Crystal record: NaLi3Be2Te3S (Cm)

NaLi3Be2Te3S was modelled from Na2BeS2 (Ibam; itself a constructed crystal) by replacing 75% of the Na by Li in an ordered pattern, then replacing 75% of the S by Te in an ordered pattern.

We optimised the atoms and lattice with plane-wave HSE06, keeping the symmetry. For comparison we relaxed it with r2SCAN and the machine-learned potential PET-MAD-S 1.6.

Computing times, on virtual CPUs of a shared AMD EPYC server
Method | k-points | One run
HSE06 | 4×4×4 | 69 s on 2 CPUs
r2SCAN | 7×7×7 | 2.5 min on 1 CPU
r2SCAN+rVV10 | 7×7×7 | 82 s on 1 CPU
HISS | 3×3×3 | 71 s on 1 CPU
PET-MAD-S 1.6 | n/a | under 1 s on 1 CPU
One run is the wall time to compute the 10-atom cell from scratch, at fixed geometry with those k-points, plus any analysis of its bands, orbitals and charges, which differs between methods. Semilocal runs correct the energies, forces and stresses of HSE06 and HISS for a coarse k-mesh, and a single run's time leaves them out.

Spin-orbit coupling is left out of the properties listed below, though the crystal holds Te. The formation energy's elemental references include the S8 molecule.

The crystal is monoclinic (Cm). Its primitive cell in extended XYZ format, in Å:
10
Lattice="-3.2055 5.6855 2.9595 3.2055 -5.6855 2.9595 3.1219 5.639 -2.9595" pbc="T T T"
Be 0.068 0.113 4.338
Be 0.068 0.113 1.581
Li 1.082 3.814 2.96
Li 2.183 1.468 0
Li 2.108 -1.365 2.96
Na 0.748 7.153 0
S 1.179 1.185 2.96
Te 1.751 4.207 0
Te -1.739 4.47 2.96
Te 5.04 1.399 0

Property | Method and value
Band gap (eV) | HSE06 gives 3.22, r2SCAN gives 2.86
Formation energy (eV/atom) | HSE06 gives −0.898, r2SCAN gives −0.922, PET-MAD-S 1.6 gives −0.938
Volume per atom (Å³) | HSE06 gives 21.21, r2SCAN gives 21.45, PET-MAD-S 1.6 gives 21.35
Harmonic-mean electron mass (m_e) | r2SCAN gives 0.745

In HSE06 the gap is nearly direct.

At 0 K, HSE06 finds it unstable, with imaginary vibration at the zone centre (down to 57i cm⁻¹).